Relaxed structures: Pm-3n W(100) on I4/mcm Ta2Si(101)

4 cells of W(100) on 4 of Ta2Si(101), with [010] along [1-1-1]; the film is strained by −0.2% and −3.4% in the plane and +1.2% along its normal. The learned potential PET-MAD placed the film on the substrate, for up to three pairs of terminations. DFT then relaxed up to 6 Å on each side of the interface, with the rest of the substrate held and the rest of the film rigid, and the same atoms of each slab alone.

The interface (Si24Ta48W80), relaxed in r2SCAN+rVV10:
152
Lattice="5.0281 0 0 0.0279 19.4666 0 0 0 38.4" pbc="T T F"
Si 0.521 0.438 7.605
Si 1.785 5.304 7.605
Si 3.049 10.171 7.605
Si 4.313 15.038 7.605
Ta 4.24 4.57 7.685
Ta 0.476 9.437 7.685
Ta 1.74 14.304 7.685
Ta 3.004 19.17 7.685
Ta 1.893 2.671 8.244
Ta 3.157 7.538 8.244
Ta 4.421 12.405 8.244
Ta 0.657 17.271 8.244
Ta 4.339 2.1 9.387
Ta 0.575 6.966 9.387
Ta 1.839 11.833 9.387
Ta 3.103 16.7 9.387
Si 0.666 4.367 9.765
Si 1.93 9.234 9.765
Si 3.194 14.101 9.765
Si 4.458 18.967 9.765
Ta 1.887 0.18 10.076
Ta 3.151 5.046 10.076
Ta 4.415 9.913 10.076
Ta 0.651 14.78 10.076
Ta 1.891 2.678 11.322
Ta 3.155 7.544 11.322
Ta 4.419 12.411 11.322
Ta 0.655 17.278 11.322
Si 4.412 3.393 11.675
Si 0.648 8.26 11.675
Si 1.912 13.127 11.675
Si 3.176 17.993 11.675
Ta 4.467 0.783 12.045
Ta 0.703 5.65 12.045
Ta 1.967 10.517 12.045
Ta 3.231 15.383 12.045
Ta 1.897 0.162 13.319
Ta 3.128 5.01 13.284
Ta 4.428 9.889 13.284
Ta 0.685 14.777 13.334
Si 4.408 7.274 13.641
Si 0.709 12.147 13.64
Si 1.957 17.038 13.643
Si 3.135 2.431 13.665
Ta 1.885 7.987 13.932
Ta 0.609 3.128 13.976
Ta 3.228 12.849 13.957
Ta 4.474 17.719 13.966
Ta 3.253 15.398 15.23
Ta 4.364 0.769 15.279
Ta 0.588 5.603 15.309
Ta 2.021 10.477 15.281
Si 3.067 6.349 15.506
Si 4.499 11.185 15.541
Si 1.833 1.476 15.611
Si 0.766 16.075 15.621
Ta 4.38 8.592 15.898
Ta 0.841 13.433 15.92
Ta 3.036 3.765 15.98
Ta 2.005 18.326 15.958
Ta 1.715 8.005 17.077
Ta 0.439 3.142 17.206
Ta 3.34 12.815 17.17
Ta 4.468 17.747 17.195
Si 4.564 15.133 17.442
Si 0.652 0.477 17.599
Ta 0.865 11.044 17.67
Ta 4.076 5.956 17.776
Si 3.314 10.18 17.842
Ta 3.138 1.114 17.878
Si 1.596 5.444 17.886
Ta 2.09 15.608 18.006
W 2.787 3.454 19.203
W 2.187 18.049 19.223
W 2.675 8.099 19.538
W 2.13 12.974 19.559
W 0.169 2.012 19.724
W 4.996 9.33 19.705
W 4.712 14.183 19.696
W 4.684 16.613 19.687
W 0.202 4.459 19.826
W 4.63 11.771 19.824
W 4.804 19.052 19.806
W 0.266 6.932 19.86
W 2.482 0.873 20.701
W 2.683 5.642 20.7
W 2.31 10.526 20.73
W 2.246 15.484 20.758
W 1.306 3.267 22.123
W 3.789 3.252 22.102
W 3.751 8.115 22.14
W 1.084 13.001 22.137
W 4.843 15.446 22.134
W 1.116 17.879 22.102
W 3.598 17.876 22.113
W 4.951 0.848 22.176
W 0.045 5.685 22.219
W 1.248 8.12 22.173
W 4.9 10.55 22.195
W 3.584 13.009 22.164
W 2.428 0.823 23.336
W 2.414 10.567 23.35
W 2.376 15.433 23.343
W 2.503 5.693 23.353
W 4.936 2.046 24.676
W 2.423 3.263 24.676
W 4.938 4.48 24.677
W 4.943 6.913 24.676
W 2.43 8.13 24.676
W 4.945 9.346 24.677
W 4.95 11.78 24.676
W 2.437 12.996 24.676
W 4.952 14.213 24.677
W 4.957 16.646 24.676
W 2.444 17.863 24.676
W 4.959 19.08 24.677
W 2.421 0.828 25.929
W 2.428 5.695 25.929
W 2.435 10.562 25.929
W 2.442 15.428 25.929
W 4.934 0.831 27.209
W 1.176 3.262 27.227
W 3.674 3.263 27.227
W 4.941 5.697 27.209
W 1.183 8.129 27.227
W 3.681 8.129 27.227
W 4.948 10.564 27.209
W 1.19 12.995 27.227
W 3.688 12.996 27.227
W 4.955 15.431 27.209
W 1.197 17.862 27.227
W 3.695 17.863 27.227
W 2.418 0.829 28.484
W 2.425 5.696 28.484
W 2.432 10.563 28.484
W 2.439 15.429 28.484
W 4.941 2.054 29.688
W 4.935 4.471 29.689
W 4.948 6.92 29.688
W 4.942 9.338 29.689
W 4.955 11.787 29.688
W 4.949 14.205 29.689
W 4.962 16.654 29.688
W 4.956 19.071 29.689
W 2.424 3.264 29.913
W 2.43 8.13 29.913
W 2.438 12.997 29.913
W 2.445 17.864 29.913
W 2.413 0.828 30.894
W 2.419 5.695 30.894
W 2.426 10.561 30.894
W 2.433 15.428 30.894

The strained slab of Pm-3n W(100) alone (W80), relaxed in r2SCAN+rVV10:
80
Lattice="5.0281 0 0 0.0279 19.4666 0 0 0 25.6" pbc="T T F"
W 2.497 3.247 7.17
W 2.504 8.114 7.17
W 2.511 12.981 7.17
W 2.518 17.847 7.17
W 5.009 2.04 7.317
W 5.013 4.456 7.317
W 5.016 6.906 7.317
W 5.02 9.323 7.317
W 5.023 11.773 7.317
W 5.027 14.189 7.317
W 5.03 16.64 7.317
W 5.034 19.056 7.317
W 2.493 0.814 8.201
W 2.5 5.681 8.201
W 2.507 10.548 8.201
W 2.514 15.414 8.201
W 5.007 0.814 9.713
W 1.253 3.248 9.685
W 3.741 3.248 9.685
W 5.014 5.681 9.713
W 1.26 8.114 9.685
W 3.748 8.114 9.685
W 5.021 10.547 9.713
W 1.267 12.981 9.685
W 3.755 12.981 9.685
W 5.028 15.414 9.713
W 1.274 17.848 9.685
W 3.761 17.848 9.685
W 2.493 0.814 10.881
W 2.5 5.681 10.881
W 2.507 10.548 10.881
W 2.514 15.414 10.881
W 5.01 2.031 12.21
W 2.497 3.248 12.21
W 5.011 4.464 12.211
W 5.017 6.897 12.21
W 2.504 8.114 12.21
W 5.018 9.331 12.211
W 5.024 11.764 12.21
W 2.511 12.981 12.21
W 5.025 14.197 12.211
W 5.031 16.631 12.21
W 2.518 17.848 12.21
W 5.032 19.064 12.211
W 2.494 0.813 13.463
W 2.501 5.679 13.463
W 2.508 10.546 13.463
W 2.515 15.413 13.463
W 5.007 0.815 14.743
W 5.014 5.682 14.743
W 5.021 10.548 14.743
W 5.028 15.415 14.743
W 1.25 3.247 14.761
W 3.748 3.247 14.761
W 1.256 8.113 14.761
W 3.755 8.114 14.761
W 1.264 12.98 14.761
W 3.762 12.98 14.761
W 1.27 17.846 14.761
W 3.769 17.847 14.761
W 2.492 0.814 16.018
W 2.499 5.68 16.018
W 2.506 10.547 16.018
W 2.513 15.414 16.018
W 5.015 2.038 17.222
W 5.009 4.456 17.223
W 5.022 6.905 17.222
W 5.016 9.322 17.223
W 5.029 11.771 17.222
W 5.023 14.189 17.223
W 5.035 16.638 17.222
W 5.03 19.056 17.223
W 2.497 3.248 17.447
W 2.504 8.115 17.447
W 2.511 12.981 17.447
W 2.518 17.848 17.447
W 2.486 0.812 18.428
W 2.493 5.679 18.428
W 2.5 10.546 18.428
W 2.507 15.413 18.428

The interface (Si24Ta48W80), relaxed in r2SCAN+rVV10:
152
Lattice="5.0281 0 0 0.0279 19.4666 0 0 0 35.84" pbc="T T F"
Si 0.521 0.438 6.562
Ta 4.24 4.57 6.642
Si 1.785 5.304 6.562
Ta 0.476 9.437 6.642
Si 3.049 10.171 6.562
Ta 1.74 14.304 6.642
Si 4.313 15.038 6.562
Ta 3.004 19.17 6.642
Ta 1.893 2.671 7.201
Ta 3.157 7.538 7.201
Ta 4.421 12.405 7.201
Ta 0.657 17.271 7.201
Ta 4.339 2.1 8.344
Ta 0.575 6.966 8.344
Ta 1.839 11.833 8.344
Ta 3.103 16.7 8.344
Si 0.666 4.367 8.722
Si 1.93 9.234 8.722
Si 3.194 14.101 8.722
Si 4.458 18.967 8.722
Ta 1.887 0.18 9.033
Ta 3.151 5.046 9.033
Ta 4.415 9.913 9.033
Ta 0.651 14.78 9.033
Ta 1.891 2.678 10.279
Ta 3.155 7.544 10.279
Ta 4.419 12.411 10.279
Ta 0.655 17.278 10.279
Si 4.412 3.393 10.632
Si 0.648 8.26 10.632
Si 1.912 13.127 10.632
Si 3.176 17.993 10.632
Ta 4.467 0.783 11.002
Ta 0.703 5.65 11.002
Ta 1.967 10.517 11.002
Ta 3.231 15.383 11.002
Ta 4.396 9.873 12.238
Ta 1.913 0.171 12.265
Ta 3.143 5.017 12.303
Ta 0.676 14.773 12.251
Si 3.189 2.414 12.635
Si 4.382 7.284 12.637
Si 0.689 12.138 12.571
Si 1.944 17.049 12.594
Ta 3.215 12.833 12.842
Ta 4.461 17.736 12.917
Ta 0.657 3.112 12.954
Ta 1.856 7.991 12.961
Ta 1.892 10.492 14.249
Ta 3.281 15.44 14.165
Ta 4.491 0.737 14.283
Ta 0.554 5.613 14.268
Si 4.418 11.145 14.471
Si 0.752 16.079 14.526
Si 1.919 1.462 14.554
Si 3.032 6.355 14.612
Ta 0.678 13.446 14.822
Ta 2.074 18.336 14.934
Ta 3.178 3.744 14.97
Ta 4.307 8.639 14.961
Ta 3.147 13.016 15.579
Ta 0.644 3 16.344
Ta 1.677 8.053 16.27
Ta 4.618 17.608 16.261
Si 1.784 5.366 16.626
Ta 3.224 1.148 16.702
Si 4.575 14.949 16.67
Ta 2.089 15.685 16.745
Ta 4.353 6.065 16.841
Si 2.99 10.701 16.752
Ta 0.496 11.035 16.834
Si 0.706 0.408 16.855
W 3.714 8.636 17.844
W 2.516 18.246 17.825
W 3.204 3.738 17.891
W 3.049 13.33 18.101
W 0.647 3.919 19.077
W 2.015 6.305 19.103
W 0.858 8.678 19.115
W 0.56 13.551 19.107
W 4.161 15.984 19.103
W 0.274 18.42 19.102
W 1.807 1.42 19.155
W 4.341 1.468 19.239
W 1.922 11.102 19.348
W 4.432 11.098 19.358
W 1.687 15.994 19.376
W 4.489 6.296 19.461
W 2.944 18.458 20.435
W 3.101 3.849 20.462
W 3.227 8.696 20.468
W 3.095 13.577 20.557
W 0.51 0.197 21.721
W 3.041 1.418 21.741
W 0.56 2.634 21.715
W 0.516 17.239 21.742
W 0.619 5.051 21.766
W 3.12 6.282 21.781
W 0.644 7.497 21.78
W 0.646 9.923 21.763
W 3.143 11.139 21.806
W 0.609 12.373 21.75
W 0.549 14.796 21.752
W 3.068 16.031 21.772
W 3.101 3.846 23.033
W 3.131 8.71 23.049
W 3.076 18.454 23.029
W 3.099 13.589 23.077
W 1.832 1.416 24.3
W 4.346 1.416 24.299
W 0.578 3.849 24.299
W 1.839 6.282 24.3
W 4.353 6.282 24.299
W 0.585 8.716 24.299
W 1.846 11.149 24.3
W 4.36 11.149 24.299
W 0.592 13.582 24.299
W 1.853 16.016 24.3
W 4.367 16.016 24.299
W 0.599 18.449 24.299
W 3.093 3.849 25.599
W 3.1 8.716 25.599
W 3.107 13.583 25.599
W 3.114 18.45 25.599
W 0.574 0.191 26.813
W 3.091 1.416 26.793
W 0.576 2.637 26.813
W 0.581 5.057 26.813
W 3.098 6.282 26.793
W 0.583 7.504 26.813
W 0.588 9.924 26.813
W 3.105 11.149 26.793
W 0.59 12.37 26.813
W 0.595 14.79 26.813
W 3.112 16.016 26.793
W 0.597 17.237 26.813
W 3.091 3.848 28.265
W 3.098 8.714 28.265
W 3.105 13.581 28.265
W 3.112 18.448 28.265
W 1.839 1.418 29.178
W 4.356 1.413 29.175
W 1.846 6.285 29.178
W 4.362 6.279 29.175
W 4.369 11.146 29.175
W 1.853 11.152 29.178
W 1.86 16.018 29.178
W 4.376 16.013 29.175
W 0.58 3.85 29.333
W 0.587 8.717 29.333
W 0.594 13.583 29.333
W 0.601 18.45 29.333

The strained slab of Pm-3n W(100) alone (W80), relaxed in r2SCAN+rVV10:
80
Lattice="5.0281 0 0 0.0279 19.4666 0 0 0 25.6" pbc="T T F"
W 3.128 3.853 7.19
W 3.135 8.72 7.19
W 3.142 13.587 7.19
W 3.149 18.453 7.19
W 0.614 3.853 8.201
W 0.621 8.72 8.201
W 0.628 13.587 8.201
W 0.635 18.453 8.201
W 1.883 1.42 8.35
W 4.366 1.42 8.35
W 1.89 6.287 8.35
W 4.373 6.287 8.35
W 1.897 11.153 8.35
W 4.38 11.153 8.35
W 1.904 16.02 8.35
W 4.387 16.02 8.35
W 3.127 3.853 9.587
W 3.134 8.72 9.587
W 3.141 13.586 9.587
W 3.148 18.453 9.587
W 0.608 0.201 10.813
W 0.612 2.639 10.813
W 0.615 5.068 10.813
W 0.619 7.505 10.813
W 0.622 9.934 10.813
W 0.626 12.372 10.813
W 0.629 14.801 10.813
W 0.633 17.239 10.813
W 3.124 1.42 10.875
W 3.131 6.287 10.875
W 3.138 11.153 10.875
W 3.145 16.02 10.875
W 3.127 3.853 12.159
W 3.134 8.72 12.159
W 3.141 13.586 12.159
W 3.148 18.453 12.159
W 1.867 1.42 13.389
W 4.38 1.42 13.389
W 0.613 3.853 13.389
W 1.874 6.286 13.389
W 4.388 6.286 13.389
W 0.62 8.72 13.389
W 1.881 11.153 13.389
W 4.394 11.153 13.389
W 0.627 13.586 13.389
W 1.888 16.02 13.389
W 4.401 16.02 13.389
W 0.634 18.453 13.389
W 3.128 3.854 14.689
W 3.135 8.72 14.689
W 3.142 13.587 14.689
W 3.149 18.454 14.689
W 0.609 0.195 15.902
W 3.126 1.42 15.883
W 0.611 2.641 15.902
W 0.616 5.061 15.902
W 3.133 6.287 15.883
W 0.618 7.508 15.902
W 0.623 9.928 15.902
W 3.139 11.153 15.883
W 0.625 12.375 15.902
W 0.63 14.795 15.902
W 3.146 16.02 15.883
W 0.632 17.241 15.902
W 3.126 3.852 17.354
W 3.133 8.718 17.354
W 3.14 13.585 17.354
W 3.147 18.452 17.354
W 1.874 1.423 18.267
W 4.39 1.417 18.264
W 1.881 6.289 18.267
W 4.397 6.284 18.264
W 1.888 11.156 18.267
W 4.404 11.15 18.264
W 1.895 16.022 18.267
W 4.411 16.017 18.264
W 0.614 3.854 18.422
W 0.621 8.721 18.422
W 0.628 13.588 18.422
W 0.635 18.454 18.422
